Orthorhombic RuPd5Pt3 from first principles

This crystal was modelled from RuPt8 (I4/mmm; itself a constructed crystal) by replacing 62.5% of the Pt by Pd in an ordered pattern.

Method
VASP relaxed the cell in r2SCAN, with PBE PAW potentials (Ru_pv, Pd, Pt), a 450 eV cutoff, Gaussian smearing of 0.1 eV. A copy was also relaxed with PBEsol (VASP) and the machine-learned potential PET-OMat-S.

Computing times, on virtual CPUs of a shared Intel Xeon server
Method | k-points | One run
r2SCAN (VASP) | 8×8×8 | not given
r2SCAN (GPAW) | 8×8×8 | 25 min on 8 CPUs
PBEsol (VASP) | 8×8×8 | not given
PET-OMat-S | n/a | under 1 s on 1 CPU
One run is the wall time to compute the 9-atom cell from scratch, at fixed geometry with those k-points, plus any analysis of its bands, orbitals and charges, which differs between methods.

The spins were started parallel, and another order may lie lower.

Properties
Formation energy (eV/atom): r2SCAN gives 0.037, PBEsol gives 0.030, PET-OMat-S gives 0.013
Spin moment per atom (μB): r2SCAN gives 0.00, PBEsol gives 0.29
Volume per atom (Å³): r2SCAN gives 14.91, PBEsol gives 14.57, PET-OMat-S gives 15.19
Bulk modulus (GPa): PET-OMat-S gives 192

It has no band gap in r2SCAN, and the states at the Fermi level are mainly Pd d, Pt d and Ru d. In GPAW, r2SCAN converged to another spin state. With 11×11×11 k-points in place of 8×8×8, r2SCAN converged to another spin state. VdW-DF2 in the program VASP disagrees on the spin moment per atom, giving 0.52 μB.

Stability
At 0 K, PET-OMat-S finds no imaginary vibration in a supercell of 72 atoms. In r2SCAN it is unstable against its elements.

Structure
The crystal is orthorhombic (Imm2). Its primitive cell in fractional coordinates:
a, b, c = 6.176, 6.176, 6.176 Å; α, β, γ = 95.54°, 95.97°, 143.09°
Ru 0 0.0025 0.0025
Pd 0.3352 0.3341 0.6693
Pd 0.6648 0.3341 0.9989
Pd 0 0.3323 0.3323
Pd 0.3311 0.9999 0.331
Pd 0.6689 0.9999 0.6688
Pt 0.6635 0.6621 0.3256
Pt 0.3365 0.6621 0.9986
Pt 0 0.6731 0.6731